Relaxed structures from a DFT study of an ordered monolayer of the thiol C11H24S (R-SH → RS* + ½ H2, R = undecyl) on bare Pt(111)

They can include metastable forms, forms that only their symmetry keeps from distorting, and reference structures, such as a clean host or a free molecule. Many lattices were held, and may come from another functional. Learned potentials proposed many of the starting structures, and made any amorphous part.

A slab (11 C, 23 H, 12 Pt and 1 S atoms), relaxed in rev-vdW-DF2 with the first 6 atoms held:
47
Lattice="-4.1634 2.4037 0 0 -4.8075 0 0 0 42" pbc="T T F"
Pt 0 -3.205 1
Pt -1.388 -0.801 1
Pt -2.776 1.603 1
Pt -2.776 -1.603 3.266
Pt 0 -1.603 3.266
Pt -1.388 0.801 3.266
Pt -1.349 -2.422 5.544
Pt -2.704 0.009 5.572
Pt -4.131 2.338 5.576
Pt -3.945 -0.921 7.748
Pt -1.123 -0.904 7.987
Pt -2.541 1.431 7.994
S -2.048 -2.021 9.808
H -3.894 -0.116 10.322
H -0.835 -3.783 10.933
C -0.679 -2.693 10.852
H -0.688 -0.905 12.07
C -0.681 -2.003 12.213
H -2.705 0.286 12.46
H -1.604 -2.254 12.769
C -3.612 0.006 13.029
H -3.579 -1.097 13.123
H -3.617 1.739 14.33
C -3.556 0.636 14.42
H -1.403 0.546 14.59
H -0.282 -2.073 15.003
C -2.291 0.259 15.187
H -2.243 -0.844 15.283
H -2.245 -2.813 16.481
C -2.194 0.892 16.575
H -0.04 -3.996 16.736
H -3.078 0.602 17.175
C -0.924 0.514 17.332
H -0.867 -0.588 17.424
H -0.887 -2.561 18.628
C -0.836 -3.663 18.722
H -2.846 -1.352 18.904
H -1.726 0.853 19.312
C -3.738 -1.643 19.491
H -3.689 2.062 19.582
H -3.684 0.085 20.789
C -3.658 -1.017 20.884
H -1.495 -1.163 21.124
H -0.399 -3.695 21.456
C -2.416 -1.436 21.665
H -2.398 -2.528 21.817
H -2.377 -0.961 22.658

A slab (11 C, 23 H, 12 Pt and 1 S atoms), relaxed in rev-vdW-DF2 with the first 6 atoms held:
47
Lattice="-4.1634 2.4037 0 0 -4.8075 0 0 0 42" pbc="T T F"
Pt 0 -3.205 1
Pt -1.388 -0.801 1
Pt -2.776 1.603 1
Pt -2.776 -1.603 3.266
Pt 0 -1.603 3.266
Pt -1.388 0.801 3.266
Pt -1.391 -2.386 5.539
Pt -4.125 -2.37 5.576
Pt -2.822 0.036 5.575
Pt -1.397 -0.614 7.745
Pt -2.829 -2.964 7.985
Pt -4.132 -0.565 7.98
S -1.399 -3.311 9.76
H -1.333 -0.967 10.504
C -1.34 -1.945 11.002
H -3.372 0.461 11.278
H -2.28 -2.051 11.574
C -0.111 -2.17 11.875
H -0.037 -3.243 12.135
H -0.174 -0.278 12.943
C -0.107 -1.358 13.172
H -2.123 1.041 13.41
H -1.01 -1.598 13.766
C -3.018 0.767 14.001
H -2.937 -0.325 14.168
H -3.039 -2.235 15.198
C -2.971 1.479 15.351
H -0.82 -3.372 15.538
H -3.862 1.203 15.948
C -1.705 -3.659 16.137
H -1.637 0.05 16.261
H -1.686 -1.898 17.401
C -1.624 -2.998 17.512
H -3.633 -0.66 17.67
H -2.506 -3.289 18.114
C -0.351 -3.364 18.27
H -0.291 -4.466 18.359
H -0.307 -1.64 19.584
C -0.253 -2.744 19.663
H -2.263 -0.424 19.814
H -1.131 -3.046 20.263
C -3.144 -0.734 20.407
H -3.093 -1.837 20.464
C -3.055 -0.147 21.814
H -3.077 0.956 21.79
H -2.127 -0.452 22.324
H -3.904 -0.48 22.434

A slab (11 C, 23 H, 12 Pt and 1 S atoms), relaxed in rev-vdW-DF2 with the first 6 atoms held:
47
Lattice="-4.1634 2.4037 0 0 -4.8075 0 0 0 42" pbc="T T F"
Pt 0 -3.205 1
Pt -1.388 -0.801 1
Pt -2.776 1.603 1
Pt -2.776 -1.603 3.266
Pt 0 -1.603 3.266
Pt -1.388 0.801 3.266
Pt -4.161 2.381 5.528
Pt -1.423 -2.402 5.575
Pt -2.735 0 5.576
Pt 0 -3.125 7.733
Pt -2.74 -3.107 7.978
Pt -1.424 -0.706 7.979
S -0.001 -0.508 9.776
H -4.065 -0.467 10.458
C -4.095 0.501 10.977
H -1.966 0.526 11.283
H -0.88 -1.829 11.541
C -2.881 0.733 11.869
H -2.832 -3.002 12.137
H -2.941 -1.163 12.932
C -2.881 -0.084 13.162
H -0.734 -0.066 13.414
H -3.787 0.153 13.751
C -1.635 0.203 13.998
H -1.564 -3.512 14.162
H -1.655 -1.598 15.209
C -1.593 -0.502 15.353
H -3.606 1.951 15.556
H -2.488 -0.223 15.942
C -0.333 -0.161 16.145
H -0.269 -3.868 16.257
H -0.321 -1.909 17.426
C -0.261 -0.808 17.527
H -2.272 -3.148 17.698
H -1.147 -0.512 18.12
C -3.156 -2.84 18.29
H -3.093 -1.737 18.367
H -3.121 0.257 19.621
C -3.066 1.361 19.69
H -0.915 -3.374 19.841
H -3.946 1.672 20.284
C -1.792 -3.05 20.431
H -1.733 -1.947 20.476
C -1.705 -3.624 21.844
H -1.737 0.08 21.83
H -0.772 -3.323 22.347
H -2.548 -3.278 22.465

A slab (12 Pt atoms), relaxed in rev-vdW-DF2 with the first 6 atoms held:
12
Lattice="-4.1634 2.4037 0 0 -4.8075 0 0 0 42" pbc="T T F"
Pt 0 -3.205 1
Pt -1.388 -0.801 1
Pt -2.776 1.603 1
Pt -2.776 -1.603 3.266
Pt 0 -1.603 3.266
Pt -1.388 0.801 3.266
Pt -1.401 -2.404 5.543
Pt -2.789 -0.001 5.543
Pt -0.013 -0.001 5.543
Pt -0.035 -3.214 7.849
Pt -1.423 -0.811 7.849
Pt -2.81 1.593 7.849

A slab (22 C, 46 H, 28 Pt and 2 S atoms), relaxed in rev-vdW-DF2 with the first 14 atoms held:
98
Lattice="-9.7146 -2.4037 0 0 -4.8075 0 0 0 42" pbc="T T F"
Pt -6.939 -5.609 1
Pt -4.163 -5.609 1
Pt -8.327 -3.205 1
Pt -5.551 -3.205 1
Pt -2.776 -3.205 1
Pt 0 -3.205 1
Pt -1.388 -0.801 1
Pt -8.327 -6.41 3.266
Pt -6.939 -4.006 3.266
Pt -4.163 -4.006 3.266
Pt -1.388 -4.006 3.266
Pt -5.551 -1.603 3.266
Pt -2.776 -1.603 3.266
Pt 0 -1.603 3.266
Pt -8.348 -4.77 5.549
Pt -5.567 -4.788 5.507
Pt -2.759 -4.777 5.497
Pt -4.164 -2.398 5.529
Pt -9.674 -7.149 5.59
Pt -6.935 -2.422 5.642
Pt -1.399 -2.402 5.617
Pt -4.145 -5.548 7.721
Pt -6.897 -5.537 7.809
Pt -1.391 -0.687 7.771
Pt -5.56 -3.109 7.949
Pt -9.683 -5.555 8.006
Pt -8.279 -3.127 8.016
Pt -2.717 -3.097 7.958
S -4.162 -3.487 9.746
S -8.87 -4.412 9.852
H -1.004 -0.448 10.067
H -3.661 -1.208 10.459
C -0.559 -1.209 10.741
H -6.106 -6.035 10.751
C -4.13 -2.079 10.939
H -1.313 -1.997 10.891
C -5.492 -1.727 11.525
H -3.459 -2.454 11.735
H -6.037 -2.646 11.818
H -1.476 -3.719 11.94
H -8.951 -2.337 11.891
C -0.12 -0.579 12.056
H -4.722 -4.731 12.432
H -2.195 -5.162 12.649
C -1.27 -4.555 12.634
C -5.296 -5.625 12.744
H -7.221 -4.633 12.701
H -9.532 -3.77 12.773
C -6.585 -5.174 13.429
H -4.662 -1.342 13.488
H -7.167 -6.062 13.749
H -2.213 -2.223 13.858
C -1.009 -4.012 14.037
H -0.051 -3.456 14.053
H -5.731 -3.391 14.31
H -3.103 -3.637 14.439
C -2.136 -3.102 14.528
C -6.3 -4.283 14.642
H -0.886 -4.858 14.74
H -8.218 -3.282 14.71
H -5.63 -4.825 15.339
C -7.547 -3.828 15.4
H -8.115 -4.717 15.74
H -3.147 -0.825 15.769
C -1.957 -2.624 15.968
H -0.986 -2.097 16.064
H -4.052 -2.232 16.343
H -6.663 -2.048 16.261
C -3.082 -1.704 16.441
H -1.895 -3.502 16.639
C -7.231 -2.937 16.604
H -9.152 -6.753 16.665
H -6.556 -3.48 17.295
C -8.478 -2.481 17.362
H -4.117 -4.248 17.699
H -9.041 -3.371 17.706
C -2.908 -1.227 17.884
H -1.943 -0.691 17.978
H -7.614 -5.496 18.218
H -5.006 -5.667 18.265
C -4.041 -5.13 18.365
C -8.179 -6.387 18.56
H -0.384 -2.99 18.594
H -2.832 -2.106 18.554
C -9.439 -5.932 19.3
H -7.511 -2.11 19.265
H -0.292 -4.419 19.628
H -5.146 -2.895 19.642
C -3.874 -4.659 19.81
H -2.922 -4.103 19.904
H -5.986 -4.342 20.246
H -8.581 -4.14 20.205
C -5.035 -3.785 20.284
H -3.777 -5.541 20.471
C -9.14 -5.042 20.506
H -0.35 -2.307 21.007
H -8.529 -5.577 21.252
H -4.892 -3.437 21.319

A slab (22 C, 46 H, 28 Pt and 2 S atoms), relaxed in rev-vdW-DF2 with the first 14 atoms held:
98
Lattice="-9.7146 -2.4037 0 0 -4.8075 0 0 0 42" pbc="T T F"
Pt -6.939 -5.609 1
Pt -4.163 -5.609 1
Pt -8.327 -3.205 1
Pt -5.551 -3.205 1
Pt -2.776 -3.205 1
Pt 0 -3.205 1
Pt -1.388 -0.801 1
Pt -8.327 -6.41 3.266
Pt -6.939 -4.006 3.266
Pt -4.163 -4.006 3.266
Pt -1.388 -4.006 3.266
Pt -5.551 -1.603 3.266
Pt -2.776 -1.603 3.266
Pt 0 -1.603 3.266
Pt -8.299 -4.817 5.516
Pt -5.54 -4.798 5.544
Pt -1.397 -2.405 5.547
Pt -2.753 -4.78 5.589
Pt -6.912 -2.362 5.58
Pt -4.168 -2.44 5.602
Pt -0.016 -0.043 5.552
Pt -9.585 -5.663 7.775
Pt -4.067 -5.656 7.782
Pt -8.26 -3.245 7.799
Pt -6.834 -5.718 7.954
Pt -2.637 -3.316 8.011
Pt -5.424 -3.243 7.976
Pt -1.251 -0.848 7.953
S -6.497 -4.308 9.757
S -2.061 -1.974 9.817
H -9.416 -4.319 10.384
H -9.639 -6.759 10.52
H -4.188 -4.381 10.508
H -4.666 -1.966 10.709
C -0.585 -2.335 10.89
C -5.139 -4.696 10.964
C -0.299 -3.752 11.367
C -5.028 -1.301 11.51
H -1.224 -4.237 11.733
H -5.389 -3.995 11.779
H -6.014 -1.683 11.831
H -0.821 -1.695 11.76
H -8.086 -5.526 12.103
H -8.024 -3.208 12.308
H -3.141 -5.507 12.358
H -3.118 -3.199 12.448
C -8.968 -6.071 12.492
C -4.039 -1.259 12.686
C -8.504 -2.589 13.092
H -9.375 -5.442 13.306
C -3.583 -2.598 13.251
H -9.38 -3.164 13.447
H -4.481 -5.464 13.504
H -4.455 -3.179 13.607
H -6.665 -1.798 13.925
H -1.725 -1.829 14.047
H -6.549 -4.309 14.138
H -1.599 -4.335 14.227
C -7.538 -2.387 14.263
C -2.592 -2.421 14.401
C -7.046 -3.682 14.904
H -8.033 -6.574 15.034
C -2.092 -3.727 15.009
H -3.062 -1.808 15.195
H -7.914 -4.273 15.255
H -2.957 -4.325 15.356
H -5.224 -2.852 15.728
H -0.261 -2.915 15.827
H -5.081 -5.357 15.969
H -0.12 -0.613 16.039
C -6.09 -3.447 16.074
C -1.127 -3.513 16.174
C -5.587 -4.731 16.73
C -0.629 -4.808 16.806
H -6.595 -2.823 16.835
H -1.622 -2.896 16.949
H -6.452 -5.328 17.079
H -1.497 -0.598 17.141
H -3.779 -3.876 17.561
H -8.527 -6.394 17.654
H -3.595 -1.566 17.776
C -4.637 -4.487 17.902
H -8.398 -4.087 17.867
C -9.4 -6.989 17.987
C -4.118 -5.771 18.543
C -8.912 -3.476 18.63
H -5.154 -3.882 18.67
H -0.193 -3.966 18.752
H -4.977 -1.576 18.872
H -0.071 -1.665 18.956
H -2.317 -4.911 19.428
H -7.102 -2.643 19.522
C -3.187 -5.519 19.728
C -7.98 -3.242 19.818
H -7.612 -4.191 20.24
H -2.807 -1.654 20.154
H -3.71 -4.975 20.532
H -8.496 -2.694 20.624

A slab (22 C, 46 H, 28 Pt and 2 S atoms), relaxed in rev-vdW-DF2 with the first 14 atoms held:
98
Lattice="-9.7146 -2.4037 0 0 -4.8075 0 0 0 42" pbc="T T F"
Pt -6.939 -5.609 1
Pt -4.163 -5.609 1
Pt -8.327 -3.205 1
Pt -5.551 -3.205 1
Pt -2.776 -3.205 1
Pt 0 -3.205 1
Pt -1.388 -0.801 1
Pt -8.327 -6.41 3.266
Pt -6.939 -4.006 3.266
Pt -4.163 -4.006 3.266
Pt -1.388 -4.006 3.266
Pt -5.551 -1.603 3.266
Pt -2.776 -1.603 3.266
Pt 0 -1.603 3.266
Pt -2.773 -4.813 5.51
Pt -4.192 -2.395 5.505
Pt -0.013 -0.003 5.535
Pt -8.331 -4.875 5.631
Pt -5.587 -4.761 5.597
Pt -6.944 -2.399 5.551
Pt -1.371 -2.376 5.585
Pt -4.165 -5.611 7.785
Pt -8.356 -3.248 7.767
Pt -2.85 -3.208 7.75
Pt -1.443 -0.87 7.934
Pt -7.001 -5.634 8.023
Pt -5.576 -3.278 7.963
Pt -0.023 -3.233 7.999
S -0.688 -4.534 9.782
S -5.936 -1.887 9.786
H -2.749 -3.245 10.091
H -7.928 -3.192 10.352
C -2.026 -3.747 10.766
C -7.153 -2.668 10.939
H -3.243 -5.509 11.009
H -8.345 -5.715 11.279
H -1.516 -2.964 11.359
H -6.567 -3.428 11.487
C -2.708 -4.782 11.649
C -7.748 -6.431 11.875
H -4.475 -3.606 12.026
H -1.949 -0.542 12.222
H -6.94 -5.845 12.355
H -9.34 -2.962 12.466
C -3.683 -4.109 12.615
C -8.62 -2.275 12.952
H -4.854 -5.873 13.089
H -3.157 -3.303 13.164
H -0.332 -3.064 13.184
C -4.321 -5.063 13.625
H -7.987 -2.911 13.601
C -9.382 -6.082 13.823
H -6.065 -3.839 13.958
H -3.527 -5.561 14.217
H -8.671 -5.371 14.287
H -1.156 -0.312 14.447
C -5.278 -4.331 14.564
C -0.493 -4.363 14.911
H -6.511 -6.024 15.139
H -4.732 -3.508 15.065
H -2.033 -2.85 15.1
C -5.944 -5.206 15.626
H -9.528 -2.527 15.577
C -1.334 -3.406 15.756
H -7.636 -3.888 15.906
H -5.167 -5.7 16.242
H -0.677 -2.642 16.215
H -2.762 -4.904 16.392
C -6.875 -4.398 16.532
C -2.124 -4.124 16.851
H -6.296 -3.587 17.015
H -3.727 -2.685 17.047
H -8.178 -6.024 17.129
H -1.417 -4.666 17.51
C -7.585 -5.22 17.607
C -2.991 -3.195 17.699
H -9.243 -3.853 17.872
H -2.361 -2.392 18.129
H -6.83 -5.734 18.235
H -4.339 -4.74 18.393
C -8.493 -4.374 18.501
C -3.729 -3.922 18.823
H -7.895 -3.574 18.979
H -5.358 -2.515 18.99
H -0.114 -3.562 19.1
H -2.99 -4.413 19.487
C -9.218 -5.179 19.58
C -4.627 -3.009 19.658
H -1.144 -1.367 19.88
H -4.018 -2.196 20.094
H -8.472 -5.712 20.2
H -5.998 -4.558 20.354
C -0.387 -1.906 20.475
C -5.368 -3.753 20.769
H -9.502 -3.553 21.008
H -0.92 -2.506 21.23
H -6.02 -3.079 21.346
H -4.659 -4.219 21.473

A slab (28 Pt atoms), relaxed in rev-vdW-DF2 with the first 14 atoms held:
28
Lattice="-9.7146 -2.4037 0 0 -4.8075 0 0 0 42" pbc="T T F"
Pt -6.939 -5.609 1
Pt -4.163 -5.609 1
Pt -8.327 -3.205 1
Pt -5.551 -3.205 1
Pt -2.776 -3.205 1
Pt 0 -3.205 1
Pt -1.388 -0.801 1
Pt -8.327 -6.41 3.266
Pt -6.939 -4.006 3.266
Pt -4.163 -4.006 3.266
Pt -1.388 -4.006 3.266
Pt -5.551 -1.603 3.266
Pt -2.776 -1.603 3.266
Pt 0 -1.603 3.266
Pt -8.331 -4.806 5.543
Pt -5.555 -4.808 5.543
Pt -2.78 -4.808 5.543
Pt -0.003 -4.807 5.543
Pt -6.943 -2.404 5.543
Pt -4.167 -2.403 5.543
Pt -1.392 -2.405 5.542
Pt -4.177 -5.613 7.85
Pt -2.789 -3.209 7.85
Pt -6.952 -5.612 7.851
Pt -8.34 -3.209 7.851
Pt -5.565 -3.208 7.851
Pt -0.013 -3.208 7.851
Pt -1.401 -0.805 7.85

A slab (11 C, 23 H, 16 Pt and 1 S atoms), relaxed in rev-vdW-DF2 with the first 8 atoms held:
51
Lattice="2.7756 4.8075 0 -2.7756 4.8075 0 0 0 42" pbc="T T F"
Pt 0 1.603 1
Pt -1.388 4.006 1
Pt 1.388 4.006 1
Pt 0 6.41 1
Pt 0 3.205 3.266
Pt -1.388 5.609 3.266
Pt 1.388 5.609 3.266
Pt 0 8.012 3.266
Pt -1.35 2.375 5.521
Pt 0.046 4.793 5.521
Pt -2.74 4.789 5.561
Pt -1.386 7.211 5.656
Pt -1.225 3.92 7.781
Pt 0.141 6.335 7.818
Pt 0.183 1.541 8.001
Pt 1.54 3.887 7.99
S 1.976 5.263 9.799
H -1.367 4.293 10.22
H -0.196 7.271 10.724
C -2.261 4.488 10.845
C 0.006 8.024 11.51
H -2.009 5.27 11.585
H -0.791 2.499 12.001
H 1.817 3.414 12.018
H 0.383 5.416 12.402
C 1.019 7.477 12.519
C 0.557 6.181 13.184
H -1.557 3.433 13.297
H -0.249 0.656 13.729
H -0.424 6.35 13.673
H 0.892 3.58 14.141
C 1.548 5.644 14.218
C 1.08 4.36 14.905
H 1.735 6.42 14.985
H 0.104 4.544 15.395
H 0.271 8.444 15.447
C 2.073 3.828 15.939
H -1.375 6.579 15.878
C -1.174 7.36 16.638
H 2.267 4.612 16.696
H 0.631 2.745 17.138
H 0.793 6.626 17.169
H -0.859 4.768 17.578
C -0.179 6.817 17.666
C -0.658 5.535 18.349
H 0.019 7.59 18.434
H -1.629 5.73 18.843
H 1.316 4.789 18.899
C 0.339 4.988 19.37
H -0.014 4.047 19.82
H 0.506 5.709 20.187

A slab (16 Pt atoms), relaxed in rev-vdW-DF2 with the first 8 atoms held:
16
Lattice="2.7756 4.8075 0 -2.7756 4.8075 0 0 0 42" pbc="T T F"
Pt 0 1.602 1
Pt -1.388 4.006 1
Pt 1.388 4.006 1
Pt 0 6.41 1
Pt 0 3.205 3.266
Pt -1.388 5.609 3.266
Pt 1.388 5.609 3.266
Pt 0 8.012 3.266
Pt 0.001 0.001 5.549
Pt -1.387 2.404 5.549
Pt 1.388 2.404 5.549
Pt 0.001 4.808 5.549
Pt 0.001 1.603 7.865
Pt -1.387 4.007 7.865
Pt 1.388 4.007 7.865
Pt 0.001 6.411 7.865

A slab (11 C, 23 H, 16 Pt and 1 S atoms), relaxed in rev-vdW-DF2 with the first 8 atoms held:
51
Lattice="-5.5512 0 0 0 -4.8075 0 0 0 42" pbc="T T F"
Pt -2.776 -3.205 1
Pt 0 -3.205 1
Pt -4.163 -0.801 1
Pt -1.388 -0.801 1
Pt -4.163 -4.006 3.266
Pt -1.388 -4.006 3.266
Pt -2.776 -1.603 3.266
Pt 0 -1.603 3.266
Pt -5.538 -4.798 5.525
Pt -2.783 -4.798 5.525
Pt -1.385 -2.412 5.535
Pt -4.163 -2.433 5.675
Pt -1.378 -0.73 7.738
Pt -4.157 -0.682 7.863
Pt -5.508 -3.089 7.998
Pt -2.797 -3.085 7.986
S -1.389 -3.44 9.785
H -0.821 -1.179 10.512
H -3.285 -1.081 10.48
C -1.397 -2.006 10.951
C -2.808 -1.585 11.345
H -3.426 -2.48 11.558
H -0.842 -2.399 11.824
H -4.692 -4.497 12.147
H -2.176 -4.579 12.345
C -2.799 -0.66 12.563
C -4.197 -0.211 12.991
H -4.819 -1.104 13.202
H -2.305 -1.173 13.413
H -0.529 -3.145 13.89
H -3.559 -3.22 14.017
C -4.174 -4.117 14.226
C -0.008 -3.685 14.706
H -0.624 -4.583 14.909
H -3.655 -4.648 15.05
H -1.869 -1.819 15.598
H -4.904 -1.903 15.747
C -5.524 -2.798 15.951
C -1.36 -2.36 16.421
H -1.98 -3.256 16.616
H -5.01 -3.338 16.771
H -3.226 -0.492 17.275
H -0.719 -0.579 17.474
C -1.342 -1.474 17.666
C -2.739 -1.034 18.108
H -3.362 -1.93 18.287
H -0.846 -2.014 18.497
H -2.125 -4.055 19.201
C -2.731 -0.156 19.358
H -3.748 -4.645 19.637
H -2.302 -0.695 20.218

A slab (11 C, 23 H, 16 Pt and 1 S atoms), relaxed in rev-vdW-DF2 with the first 8 atoms held:
51
Lattice="2.7756 4.8075 0 -2.7756 4.8075 0 0 0 42" pbc="T T F"
Pt 0 1.603 1
Pt -1.388 4.006 1
Pt 1.388 4.006 1
Pt 0 6.41 1
Pt 0 3.205 3.266
Pt -1.388 5.609 3.266
Pt 1.388 5.609 3.266
Pt 0 8.012 3.266
Pt -1.396 2.428 5.527
Pt 1.391 2.428 5.528
Pt -0.003 0.018 5.552
Pt -0.001 4.781 5.635
Pt -0.003 1.72 7.797
Pt -0.005 6.496 7.794
Pt -1.364 4.113 7.981
Pt 1.356 4.116 7.992
S 0.006 9.073 9.809
H -0.271 6.674 10.23
H -0.642 2.3 10.657
C 0.036 7.545 10.842
C -1.365 2.531 11.465
H -0.74 7.725 11.609
H -1.02 3.469 11.94
H 1.025 5.283 12.017
H -2.074 5.678 12.335
C 1.39 6.211 12.501
C -0.017 1.144 13.132
H 0.658 6.453 13.295
H 0.364 2.083 13.581
H -0.429 8.726 13.757
H -0.732 4.299 14.059
C 2.731 4.859 14.202
C -1.458 4.592 14.843
H 2.004 5.137 14.989
H -1.066 5.533 15.277
H 0.886 7.38 15.496
H 0.589 2.962 15.785
C -1.498 3.515 15.929
C -0.136 3.249 16.572
H 0.553 8.619 16.71
H 0.251 4.192 17.009
H -0.554 1.225 17.223
H -0.856 6.42 17.468
C -0.161 2.168 17.653
C -1.561 6.712 18.269
H -0.871 2.458 18.452
H 1.61 2.85 18.689
H -1.972 4.684 18.961
C -1.581 5.637 19.355
H -0.572 5.444 19.755
H 0.551 1.128 20.198
